Relaxed structures: amorphous SiO2/HfO2 with an oxide layer of 75% Nb and 25% Ce

Each slab has the added oxide between SiO2 below and HfO2 above. Learned potentials melted, quenched and relaxed it. DFT then relaxed only its middle, for up to 12 steps.

A slab (Ce2Hf24Nb6O115Si24), relaxed in r2SCAN:
171
Lattice="10.5 0 0 0 10.5 0 0 0 30" pbc="T T F"
O 1.498 8.148 5.362
O 4.139 8.991 5.492
O 9.318 9.075 5.464
O 6.758 9.815 5.732
O 3.448 6.298 5.782
Si 2.994 7.885 5.965
Si 0.307 8.926 6.154
O 0.81 10.486 6.257
Si 5.265 9.789 6.418
Si 8.231 9.89 6.39
O 5.073 0.924 6.593
O 8.931 0.849 6.782
O 4.364 3.748 6.823
O 0.397 2.699 7.035
Si 3.603 5.219 7.043
Si 0.012 1.104 7.145
Si 4.455 2.186 7.43
O 2.082 4.79 7.474
O 2.952 1.601 7.628
O 2.825 8.132 7.573
O 10.45 8.149 7.572
O 5.263 8.869 7.796
O 8.076 9.159 7.823
Si 1.056 3.74 8.143
O 4.382 6.175 8.151
O 8.307 6.559 8.243
Si 4.171 7.804 8.432
Si 9.045 8.014 8.401
O 0.596 0.721 8.643
O 5.297 2.321 8.829
O 6.665 4.502 8.944
O 10.365 4.466 8.95
Si 2.056 1.378 8.961
O 1.786 2.929 9.37
Si 7.579 5.738 9.433
Si 5.724 3.542 9.822
O 4.11 8.276 9.972
O 9.188 8.4 9.956
O 2.696 0.505 10.127
O 4.341 4.257 10.275
O 6.608 6.703 10.283
Si 9.764 4.066 10.44
O 6.597 9.319 10.376
O 8.609 5.179 10.539
O 9.186 2.545 10.558
Si 8.12 9.128 10.944
Si 5.137 9.002 11.015
O 8.594 0.091 11.311
O 6.464 3.279 11.288
Si 3.264 0.748 11.626
O 4.646 10.413 11.617
Si 3.591 3.94 11.675
Si 9.245 1.472 11.791
O 3.321 2.35 11.818
O 0.128 4.19 11.782
O 2.432 5.023 11.812
Si 6.729 7.038 11.88
O 0.293 1.144 12.122
O 5.348 7.856 12.192
O 7.972 8.039 12.16
O 6.817 5.647 12.636
Si 6.251 4.152 12.675
Si 1.122 4.934 12.802
O 2.457 0.138 12.862
O 4.642 4.162 12.918
O 8.553 1.869 13.197
Si 0.909 0.234 13.308
O 0.581 6.38 13.269
O 0.374 9.185 13.337
O 6.751 3.605 14.101
O 1.777 4.209 14.108
O 2.862 7.944 14.135
O 9.698 4.109 14.271
Nb 1.113 7.811 14.419
O 6.298 9.152 14.415
O 0.611 0.788 14.774
Nb 8.548 2.969 14.822
O 4.007 0.898 15.151
O 3.892 5.241 15.337
O 6.694 6.462 15.271
Ce 4.894 7.492 15.262
O 6.677 1.531 15.452
Ce 4.808 2.896 15.465
Si 2.327 4.846 15.508
Nb 6.961 10.209 15.723
O 1.531 6.222 15.926
O 0.708 8.601 16.171
O 8.684 9.717 16.169
O 9.183 1.845 16.351
O 2.253 3.589 16.549
Hf 10.48 0.235 16.588
O 8.284 4.128 16.55
O 3.377 8.569 16.745
Nb 3.696 0.114 16.833
O 5.651 9.595 16.935
O 5.647 4.072 17.041
Hf 7.014 5.653 17.013
O 1.951 0.375 17.117
O 4.461 1.866 17.511
O 5.384 6.89 17.461
Hf 1.865 7.418 17.669
O 0.244 1.854 18.218
Hf 8.895 2.874 18.17
O 7.048 1.817 18.443
O 2.173 5.593 18.43
O 7.967 6.833 18.432
Hf 1.764 3.498 18.503
O 10.199 9.857 18.572
O 10.379 4.307 18.727
Hf 5.149 8.46 18.835
O 3.953 10.128 18.754
Nb 5.581 3.187 18.894
O 7.231 4.33 18.893
O 0.187 7.342 18.878
O 3.784 3.891 19.039
O 7.249 9.351 18.957
Nb 8.971 8.444 19.241
O 3.272 7.593 19.28
O 2.033 1.982 19.952
Hf 0.233 0.722 20.067
O 8.937 1.775 20.059
Hf 3.691 5.738 20.078
Hf 7.152 0.569 20.157
Hf 0.047 5.726 20.195
O 5.563 6.995 20.171
Hf 3.542 0.681 20.344
O 5.343 1.839 20.266
Hf 7.243 5.858 20.291
O 5.495 4.551 20.632
O 1.861 4.829 20.718
O 8.922 7.235 20.692
O 5.426 9.821 20.716
O 8.968 9.829 20.713
O 1.866 10.02 20.712
O 8.929 4.693 20.782
O 3.66 0.554 22.347
O 0.177 5.81 22.347
O 0.175 0.561 22.353
O 7.18 0.556 22.352
O 3.677 5.806 22.351
O 7.158 5.809 22.352
O 0.171 3.287 22.55
O 3.67 3.277 22.534
O 7.165 3.283 22.54
O 0.175 8.533 22.54
O 3.674 8.53 22.542
O 7.177 8.533 22.549
Hf 1.923 4.401 22.831
Hf 5.415 4.403 22.835
Hf 8.918 4.398 22.833
Hf 5.423 9.644 22.831
Hf 1.924 9.651 22.833
Hf 8.927 9.652 22.839
Hf 0.172 1.815 23.936
Hf 3.667 1.814 23.928
Hf 7.168 1.817 23.93
Hf 0.175 7.067 23.93
Hf 3.673 7.063 23.934
Hf 7.172 7.062 23.936
O 1.919 0.523 24.308
O 5.418 0.522 24.295
O 8.925 0.524 24.31
O 1.925 5.773 24.302
O 5.418 5.771 24.313
O 8.92 5.773 24.299
O 1.925 2.965 24.359
O 5.415 2.963 24.359
O 8.914 2.964 24.358
O 1.923 8.215 24.36
O 5.422 8.213 24.361
O 8.928 8.213 24.362

A slab (Ce2Hf24Nb6O115Si24), relaxed in r2SCAN:
171
Lattice="10.5 0 0 0 10.5 0 0 0 30" pbc="T T F"
O 9.98 6.447 5.327
O 8.835 9.25 5.348
O 1.002 4.284 5.674
O 8.344 1.584 5.755
Si 9.176 7.733 5.966
O 4.013 0.08 6.129
O 3.7 4.014 6.091
O 8.813 4.104 6.069
O 5.351 8.254 6.122
O 2.123 1.965 6.194
Si 10.143 5.045 6.168
O 7.734 7.048 6.158
Si 8.335 0.041 6.277
O 6.27 3.27 6.339
Si 2.203 3.553 6.499
Si 7.845 2.907 6.59
O 1.362 9.98 6.553
O 6.756 10.362 6.616
O 5.545 5.747 6.709
Si 5.262 9.753 6.745
Si 2.582 0.539 6.782
Si 6.294 7.138 6.839
Si 5.084 4.227 6.907
O 10.095 8.07 7.263
O 9.394 0.018 7.532
Si 0.196 9.522 7.618
O 10.331 5.324 7.77
O 1.98 3.914 8.087
O 7.871 2.614 8.205
O 4.989 9.603 8.332
O 2.798 0.661 8.381
O 6.611 7.559 8.386
O 4.756 4.007 8.477
Si 0.583 4.335 8.817
O 10.26 2.956 8.99
O 0.914 9.46 9.067
Si 5.911 8.69 9.346
Si 8.758 2.691 9.552
Si 2.074 10.416 9.62
Si 4.198 3.87 9.966
O 7.025 9.638 10.028
O 1.009 5.177 10.147
O 8.546 1.288 10.298
O 2.856 3.025 10.348
O 3.744 5.369 10.324
O 3.184 9.649 10.447
O 5.043 7.979 10.531
O 8.485 3.917 10.591
O 1.421 0.936 10.674
O 5.334 3.191 10.919
Si 2.301 5.708 10.983
Si 7.625 0.216 11.071
O 2.394 7.318 11.106
Si 3.633 8.354 11.249
Si 2.393 1.948 11.46
O 6.415 0.973 11.86
O 3.789 1.293 11.976
Si 5.224 2.018 12.05
O 8.532 9.969 12.147
Si 8.697 4.178 12.196
O 2.303 5.098 12.481
O 9.417 5.548 12.623
O 1.566 2.465 12.712
O 9.457 2.878 12.794
O 7.214 4.237 12.834
O 3.809 8.655 12.845
O 5.241 2.751 13.539
O 4.932 5.503 13.485
Si 0.211 2.198 13.566
Si 9.314 9.906 13.559
O 10.41 0.606 13.671
O 9.942 8.444 13.72
Si 5.923 4.228 13.751
Nb 2.737 5.556 14.275
Hf 9.558 6.551 14.338
O 3.893 0.388 14.712
O 1.052 6.145 14.704
O 7.456 7.128 14.673
Nb 3.779 9.111 14.695
O 8.206 10.108 14.766
O 0.534 2.908 14.963
O 3.776 6.983 15.097
Nb 5.779 6.526 15.239
O 6.154 4.536 15.337
O 3.082 4.173 15.365
O 5.487 8.731 15.387
O 9.118 5.033 15.607
O 2 9.035 15.647
Ce 4.156 2.219 16.036
O 9.718 7.634 16.331
Ce 7.805 9.023 16.441
Hf 10.171 3.752 16.502
O 5.746 1.323 16.905
O 2.479 1.503 16.947
O 9.076 2.247 16.861
O 6.007 6.644 17.031
Nb 0.754 8.579 16.961
O 9.735 9.981 17.163
O 2.051 6.939 17.291
Hf 9.197 1.103 18.44
O 10.454 4.777 18.411
O 1.397 9.734 18.408
O 7.428 10.248 18.418
O 4.134 2.514 18.714
O 4.149 5.284 18.68
O 7.823 7.645 18.748
O 0.534 2.057 18.817
O 7.698 5.177 18.829
O 0.319 7.506 18.85
O 4.133 10.444 18.76
Hf 2.443 1.113 18.904
Hf 5.828 1.147 18.938
O 7.556 2.28 18.927
O 4.214 7.727 18.885
Nb 2.661 6.528 18.956
Hf 5.938 6.395 19.078
Nb 9.303 6.248 19.258
O 2.155 4.968 20.077
O 9.476 10.163 20.095
Hf 0.519 3.595 20.199
Hf 4.068 3.816 20.226
Hf 7.672 9.086 20.231
Hf 7.559 3.699 20.312
Hf 0.664 9.05 20.274
Hf 4.145 9.178 20.312
O 5.828 4.923 20.484
O 5.953 10.209 20.497
O 2.364 7.645 20.621
O 2.334 10.235 20.613
O 5.778 2.445 20.714
O 2.348 2.49 20.653
O 9.329 2.501 20.733
O 9.415 5.053 20.691
O 5.991 7.678 20.696
O 9.316 7.642 20.777
O 0.605 3.578 22.375
O 4.104 3.577 22.379
O 7.608 3.581 22.381
O 0.61 8.828 22.388
O 4.119 8.831 22.386
O 7.614 8.832 22.391
O 0.61 1.054 22.57
O 4.11 1.055 22.576
O 7.61 1.058 22.582
O 0.61 6.307 22.574
O 4.11 6.307 22.573
O 7.609 6.308 22.581
Hf 2.359 2.172 22.86
Hf 5.859 2.173 22.867
Hf 9.361 2.173 22.863
Hf 2.361 7.423 22.868
Hf 5.861 7.424 22.873
Hf 9.361 7.427 22.873
Hf 0.608 4.837 23.958
Hf 4.106 4.837 23.96
Hf 7.608 4.838 23.965
Hf 0.612 10.091 23.966
Hf 4.111 10.089 23.968
Hf 7.611 10.09 23.972
O 2.357 3.548 24.329
O 5.857 3.547 24.334
O 9.359 3.549 24.332
O 2.363 8.799 24.337
O 5.862 8.8 24.342
O 9.362 8.8 24.345
O 2.358 0.741 24.391
O 5.858 0.74 24.396
O 9.365 0.741 24.393
O 2.359 5.987 24.389
O 5.856 5.987 24.396
O 9.361 5.988 24.393

A slab (Ce2Hf24Nb6O115Si24), relaxed in r2SCAN:
171
Lattice="10.5 0 0 0 10.5 0 0 0 30" pbc="T T F"
O 6.786 10.088 5.338
O 9.535 0.22 5.543
O 4.285 0.281 5.531
O 1.712 0.873 5.466
O 4.627 8.132 5.597
O 4.343 5.45 5.844
O 7.779 2.079 5.897
O 3.583 2.873 5.889
O 2.183 6.984 5.912
Si 5.308 9.598 5.948
Si 8.001 0.454 6.075
Si 3.167 1.306 6.098
O 9.868 6.897 6.222
Si 0.483 0.132 6.277
Si 3.774 6.914 6.309
O 8.024 4.979 6.489
O 0.832 9.074 6.551
Si 4.42 4.039 6.672
Si 0.841 7.464 6.7
Si 7.532 3.424 6.821
O 5.934 3.531 6.879
Si 8.569 6.41 7.111
O 7.524 7.674 7.353
O 5.565 9.463 7.545
O 7.997 10.326 7.605
O 0.487 0.898 7.724
O 3.092 1.121 7.704
O 3.866 6.94 7.953
Si 7.041 9.083 8.107
O 8.294 2.97 8.172
O 3.903 4.361 8.187
O 1.005 6.893 8.224
O 9.058 6.115 8.622
Si 1.804 0.98 8.669
O 0.515 4.407 9.124
Si 3.947 5.738 9.06
Si 0.055 5.946 9.152
O 1.979 2.389 9.527
Si 7.571 2.652 9.604
O 7.205 9.137 9.725
O 1.958 10.256 9.696
O 6.856 1.207 9.79
O 6.405 3.719 9.89
O 5.269 6.04 9.928
Si 1.727 3.886 10.083
O 2.763 5.194 10.091
O 8.759 2.767 10.716
O 0.015 6.301 10.726
Si 6.139 5.008 10.834
Si 7.07 10.413 10.768
O 0.083 8.936 10.931
Si 1.133 10.159 11.083
O 0.297 1.033 11.19
O 7.586 5.56 11.265
O 8.36 0.377 11.709
Si 9.39 1.626 11.684
O 1.29 3.743 11.658
Si 0.193 7.548 11.733
O 5.92 10.043 11.817
O 5.258 4.588 12.143
O 1.651 7.38 12.398
O 2.058 9.935 12.372
O 9.498 7.339 12.789
Ce 8.891 5.354 12.904
O 9.831 2.573 12.974
Si 0.897 3.151 13.111
Si 2.283 8.586 13.301
O 3.848 8.393 13.489
O 1.874 2.017 13.671
Hf 5.504 9.463 13.663
O 7.158 5.473 13.865
Nb 5.521 4.431 14.04
O 0.844 4.403 14.136
O 4.775 2.625 14.299
O 6.637 8.099 14.502
O 7.006 0.313 14.558
O 1.34 8.72 14.602
O 4.483 0.301 14.743
O 6.909 3.323 15.011
O 4.475 5.396 15.099
Nb 3.049 1.733 15.152
O 0.056 6.492 15.24
Nb 6.113 1.547 15.495
Si 0.409 4.966 15.671
Si 0.401 8.032 15.754
O 9.383 8.649 15.786
O 9.573 4.112 15.902
Nb 7.668 7.857 16.042
O 3.035 3.195 16.135
O 2.303 0.459 16.272
O 7.661 6.069 16.427
O 3.978 8.368 16.628
Hf 7.815 4.051 16.824
O 1.417 5.037 16.911
O 4.879 1.082 17.022
O 7.248 1.947 17.079
O 1.135 8.123 17.149
Nb 3.587 9.899 17.334
Ce 3.639 5.186 17.37
O 6.84 8.681 17.406
O 5.719 4.287 17.65
O 8.319 4.275 18.672
Hf 6.207 1.236 18.809
O 2.818 3.812 18.889
O 10.138 9.727 18.947
O 2.449 9.782 18.895
O 4.915 9.883 18.857
O 5.058 6.571 19.048
O 2.451 6.443 19.053
O 10.387 6.435 19.056
O 0.167 3.272 19.171
Hf 0.935 8.29 19.211
O 7.535 6.692 19.257
Nb 0.982 4.865 19.491
Hf 6.411 4.946 19.502
Hf 6.327 8.344 19.468
O 7.314 10.281 19.544
O 6.953 2.692 19.919
O 4.641 1.494 20.117
Hf 8.95 3.24 20.465
Hf 3.708 6.621 20.643
Hf 9.065 9.955 20.567
Hf 3.563 10.112 20.598
Hf 3.472 3.04 20.66
O 4.783 4.677 20.732
Hf 8.998 6.597 20.68
O 9.284 1.369 20.876
O 10.192 8.207 20.942
O 4.836 8.385 20.88
O 10.175 4.894 20.992
O 2.318 8.344 21.001
O 2.38 1.313 21.149
O 2.217 4.85 21.109
O 7.614 8.339 21.112
O 7.627 4.912 21.166
O 3.464 3.102 22.767
O 8.715 3.098 22.764
O 3.465 6.601 22.766
O 8.714 6.597 22.764
O 3.464 10.099 22.766
O 8.713 10.096 22.765
O 0.936 3.098 22.963
O 6.187 3.097 22.961
O 0.936 6.6 22.961
O 6.185 6.597 22.959
O 0.936 10.1 22.962
O 6.185 10.098 22.96
Hf 7.298 1.348 23.246
Hf 7.3 4.848 23.247
Hf 2.05 8.35 23.249
Hf 7.298 8.348 23.247
Hf 2.048 1.349 23.25
Hf 2.049 4.851 23.25
Hf 9.961 6.597 24.35
Hf 4.713 3.098 24.352
Hf 9.961 3.097 24.35
Hf 4.712 6.597 24.35
Hf 4.713 10.097 24.351
Hf 9.963 10.097 24.351
O 3.415 1.351 24.724
O 8.664 1.35 24.722
O 8.665 4.849 24.723
O 3.415 4.854 24.726
O 8.665 8.348 24.722
O 3.416 8.351 24.725
O 0.607 1.347 24.774
O 5.857 1.347 24.773
O 0.606 4.848 24.772
O 5.857 4.847 24.772
O 0.607 8.348 24.774
O 5.858 8.347 24.77

A slab (Ce2Hf24Nb6O115Si24), relaxed in r2SCAN:
171
Lattice="10.5 0 0 0 10.5 0 0 0 30" pbc="T T F"
O 10.209 9.089 5.463
O 5.078 9.391 5.528
O 7.659 10.104 5.453
O 9.969 1.146 5.55
O 5.818 1.536 5.568
O 4.571 6.675 5.644
O 2.568 8.235 5.663
O 1.618 2.688 5.813
Si 6.171 0 6.029
O 4.926 4.071 6.014
Si 9.177 10.267 5.983
O 2.42 5.132 6.054
Si 4.148 8.184 6.117
O 7.561 3.459 6.202
Si 1.2 8.951 6.177
O 1.77 10.483 6.189
Si 0.911 1.338 6.319
Si 6.017 2.934 6.407
Si 4.015 5.354 6.432
Si 1.333 4.062 6.648
O 10.188 4.301 6.654
Si 8.727 3.839 7.292
O 0.701 8.116 7.481
O 9.097 10.41 7.623
O 6.209 0.022 7.659
O 4.386 8.223 7.74
O 0.667 1.459 7.919
O 5.759 2.565 7.978
O 4.184 5.686 8.041
O 1.819 3.884 8.169
O 8.077 5.046 8.153
O 8.884 2.545 8.265
Si 9.695 1.157 8.509
Si 5.887 1.155 8.769
Si 4.749 7.035 8.8
O 6.361 6.863 9.01
Si 0.97 7.788 9.016
O 1.531 6.262 9.197
O 2.147 8.961 9.174
O 4.497 0.27 9.362
Si 7.409 5.737 9.437
Si 1.806 4.697 9.574
Si 3.531 9.492 9.871
O 9.802 0.687 10.015
O 6.871 1.356 10.025
O 4.274 7.972 10.107
O 10.496 8.028 10.242
O 8.502 6.514 10.304
O 3.207 4.393 10.36
O 6.652 4.69 10.39
O 0.627 4.167 10.588
Si 9.184 7.704 11.106
O 8.491 9.163 11.188
O 2.877 10.16 11.23
Si 9.414 10.49 11.413
Si 6.954 1.458 11.656
O 1.259 1.9 11.76
Si 3.585 3.894 11.886
Si 0.871 3.45 12.046
Si 6.421 4.493 11.98
Si 1.746 0.389 12.139
O 3.993 2.352 12.076
O 8.435 1.022 12.171
O 6.793 2.953 12.213
O 0.294 10.125 12.197
O 5.842 0.487 12.293
O 4.868 4.79 12.366
O 2.191 4.167 12.713
O 9.336 7.219 12.652
O 7.366 5.486 12.834
O 10.072 3.621 13.002
O 2.575 0.379 13.548
Nb 4.408 0.946 13.491
Si 8.217 6.606 13.652
O 7.188 7.553 14.426
O 4.665 2.376 14.701
Nb 9.204 3.678 14.733
O 5.176 10.219 14.707
O 7.478 3.56 14.773
O 9.046 5.811 14.867
O 2.13 2.347 15.337
O 9.812 2.095 15.551
O 9.164 9.644 15.602
Ce 6.739 9.315 15.893
O 0.058 4.328 16.264
Ce 6.37 5.778 16.314
Nb 3.927 2.693 16.425
Nb 0.892 2.52 16.609
O 5.498 7.529 16.586
O 0.508 7.692 16.647
O 5.165 4.052 16.814
Hf 9.813 6.113 16.863
Nb 10.352 9.459 16.885
O 0.887 0.532 16.973
O 7.232 0.508 17.025
O 8.178 7.377 17.05
O 3.692 0.959 17.076
O 2.507 3.881 17.102
O 8.095 4.519 17.209
O 9.264 9.501 18.511
O 1.259 2.436 18.684
O 9.101 2.44 18.699
O 6.671 5.906 18.831
O 9.239 5.914 18.84
O 1.33 5.974 18.785
O 3.867 5.97 18.817
O 1.393 9.309 18.817
O 3.888 9.298 18.777
Hf 2.808 0.574 18.888
Hf 7.786 0.739 18.919
O 3.829 2.548 18.888
O 6.652 2.551 18.888
O 6.721 9.312 18.9
Nb 7.968 4.063 19.057
Hf 2.715 4.276 19.131
Hf 7.904 7.641 19.11
Hf 2.734 7.652 19.214
Hf 0.01 2.352 20.298
Hf 5.287 9.407 20.332
Hf 0.063 9.487 20.339
O 9.371 0.636 20.438
O 4.152 0.651 20.439
Hf 5.245 2.458 20.359
Hf 0.084 5.936 20.371
Hf 5.293 5.926 20.353
O 9.369 4.138 20.48
O 9.427 7.764 20.478
O 1.432 0.699 20.707
O 6.645 0.687 20.718
O 4.167 4.23 20.655
O 6.725 4.22 20.749
O 4.142 7.67 20.671
O 1.402 4.173 20.753
O 1.455 7.638 20.816
O 6.675 7.615 20.806
O 0.29 2.423 22.449
O 5.541 2.425 22.453
O 0.295 5.926 22.451
O 5.544 5.924 22.452
O 0.293 9.428 22.452
O 5.544 9.427 22.453
O 8.069 2.424 22.648
O 2.822 5.923 22.65
O 8.072 5.924 22.646
O 2.822 9.425 22.649
O 2.819 2.425 22.651
O 8.07 9.425 22.656
Hf 1.708 0.673 22.934
Hf 6.958 0.674 22.938
Hf 1.708 4.174 22.936
Hf 6.957 4.174 22.935
Hf 1.71 7.674 22.935
Hf 6.959 7.674 22.937
Hf 4.293 2.424 24.04
Hf 9.545 2.423 24.036
Hf 4.296 5.923 24.039
Hf 9.544 5.923 24.037
Hf 4.295 9.424 24.038
Hf 9.548 9.423 24.04
O 0.343 0.675 24.409
O 5.592 0.676 24.411
O 0.34 4.174 24.407
O 5.591 4.173 24.409
O 0.342 7.675 24.408
O 5.592 7.672 24.41
O 3.15 0.675 24.462
O 8.402 0.676 24.464
O 3.149 4.175 24.464
O 8.4 4.174 24.459
O 3.152 7.675 24.461
O 8.401 7.671 24.463

A slab (Ce2Hf24Nb6O115Si24), relaxed in r2SCAN:
171
Lattice="10.5 0 0 0 10.5 0 0 0 30" pbc="T T F"
O 7.376 3.233 5.104
O 6.539 0.26 5.512
Si 7.037 1.801 5.889
O 9.09 5.178 6.004
Si 7.638 4.477 6.144
O 6.461 5.6 6.058
O 8.537 1.467 6.417
O 4.227 7.091 6.517
O 10.352 9.984 6.473
O 5.668 2.308 6.628
O 6.605 8.215 6.576
O 0.634 2.072 6.697
O 10.481 7.232 6.732
Si 6.073 9.755 6.728
Si 5.798 6.813 6.887
O 4.453 9.65 6.865
Si 9.944 0.983 7.003
O 2.06 8.692 6.999
O 3.15 3.108 7.094
O 0.946 4.693 7.105
Si 10.15 5.696 7.129
Si 0.469 8.68 7.249
Si 3.575 8.362 7.335
Si 1.544 3.213 7.435
O 7.687 3.846 7.643
Si 4.573 2.698 7.754
O 6.627 10.364 8.144
O 5.784 6.479 8.494
O 9.738 0.863 8.604
O 9.519 5.755 8.622
O 4.537 1.378 8.71
O 5.279 3.87 8.669
O 0.088 8.867 8.831
O 3.736 7.984 8.924
O 1.504 2.949 9.022
Si 6.876 3.673 9.027
Si 5.978 0.838 9.276
O 6.979 2.118 9.529
Si 0.14 10.319 9.544
O 1.658 0.417 9.553
Si 4.866 7.133 9.686
O 1.327 5.723 10.075
Si 10.195 5.883 10.134
Si 1.739 1.907 10.202
O 7.054 4.711 10.247
O 3.942 6.16 10.648
O 5.86 8.008 10.597
O 5.675 0.073 10.668
O 9.908 7.264 10.96
O 0.406 2.093 11.072
O 3.041 2.146 11.093
O 9.576 4.709 11.06
O 10.382 9.823 11.076
Si 2.381 6.308 11.193
O 1.907 7.871 11.396
Si 6.006 9.273 11.614
Si 0.367 8.37 11.677
Nb 6.263 4.604 11.97
O 7.552 9.517 12.089
O 8.775 1.377 12.326
O 4.814 3.533 12.317
Si 10.287 1.914 12.528
Si 3.612 2.425 12.581
O 2.229 5.516 12.601
Si 9.298 4.587 12.657
O 5.983 6.209 12.679
O 7.754 4.017 12.873
O 5.189 8.973 12.994
Si 8.017 0.188 13.118
O 4.333 1.158 13.207
O 10.226 3.386 13.225
O 0.306 8.611 13.305
O 0.66 0.845 13.36
O 9.437 5.974 13.389
O 2.521 3.041 13.58
O 6.781 0.804 13.915
Si 0.134 10.023 14.164
O 9.014 10.127 14.257
Nb 2.15 4.849 14.454
Ce 5.6 7.345 14.531
O 7.667 7.412 14.82
Nb 5.159 0.554 14.877
O 3.639 5.984 14.947
O 0.879 6.016 15.078
Nb 9.479 6.821 15.214
O 3.265 0.652 15.446
O 0.8 10.112 15.584
O 0.963 3.429 15.66
O 5.627 9.368 15.778
O 3.365 3.768 15.88
O 6.092 5.507 16.012
O 5.602 1.714 16.202
Nb 2.353 2.077 16.208
O 8.978 5.405 16.295
O 9.8 8.154 16.426
Hf 4.311 5.204 16.849
O 7.702 3.235 17.085
O 4.512 7.329 17.097
O 0.855 1.506 17.35
Ce 9.892 3.253 17.375
O 1.831 8.265 17.365
Hf 0.183 9.757 17.505
Hf 7.395 5.362 17.6
Hf 5.926 8.724 17.7
O 9.073 0.45 17.939
O 3.24 2.105 17.851
Hf 6.335 2.16 18.129
O 7.154 7.293 18.084
O 5.564 4.277 18.386
O 2.992 5.704 18.371
O 6.188 0.104 18.459
Nb 3.026 7.638 18.485
O 1.14 3.881 18.611
O 8.897 4.793 18.827
O 1.794 10.354 18.919
O 4.528 8.809 19.207
Hf 1.785 1.935 19.317
O 10.108 9.096 19.419
O 7.77 2.281 19.611
O 10.181 2.294 19.816
Hf 8.913 0.48 19.929
O 5.194 2.022 19.927
O 1.953 7.407 20.061
Hf 1.852 5.002 20.184
Hf 5.187 0.028 20.361
O 2.889 3.22 20.362
Hf 8.825 3.854 20.562
Hf 5.021 3.981 20.582
Hf 1.325 9.339 20.575
O 6.916 4.713 20.891
O 7.095 0.027 20.981
O 3.264 0.064 21.01
O 10.498 5.07 20.996
O 3.712 5.454 21.003
O 0.075 0.291 21.129
O 1.721 4.029 22.678
O 5.215 4.03 22.677
O 8.718 4.034 22.672
O 1.716 9.28 22.675
O 5.224 9.281 22.673
O 8.714 9.282 22.675
O 1.717 1.305 22.875
O 5.22 1.305 22.868
O 8.718 1.31 22.859
O 1.72 6.555 22.87
O 5.218 6.557 22.866
O 8.717 6.557 22.868
Hf 3.467 0.192 23.158
Hf 6.97 0.19 23.157
Hf 10.465 0.192 23.159
Hf 3.469 5.44 23.162
Hf 6.967 5.442 23.157
Hf 10.468 5.443 23.158
Hf 1.718 2.778 24.262
Hf 5.22 2.774 24.259
Hf 8.718 2.776 24.254
Hf 1.718 8.026 24.258
Hf 5.22 8.026 24.257
Hf 8.717 8.027 24.259
O 3.467 4.068 24.636
O 6.966 4.067 24.628
O 10.466 4.07 24.629
O 3.468 9.319 24.627
O 6.967 9.318 24.633
O 10.463 9.319 24.63
O 3.47 1.627 24.685
O 6.972 1.625 24.682
O 10.463 1.628 24.685
O 3.47 6.878 24.686
O 6.967 6.876 24.685
O 10.468 6.878 24.684
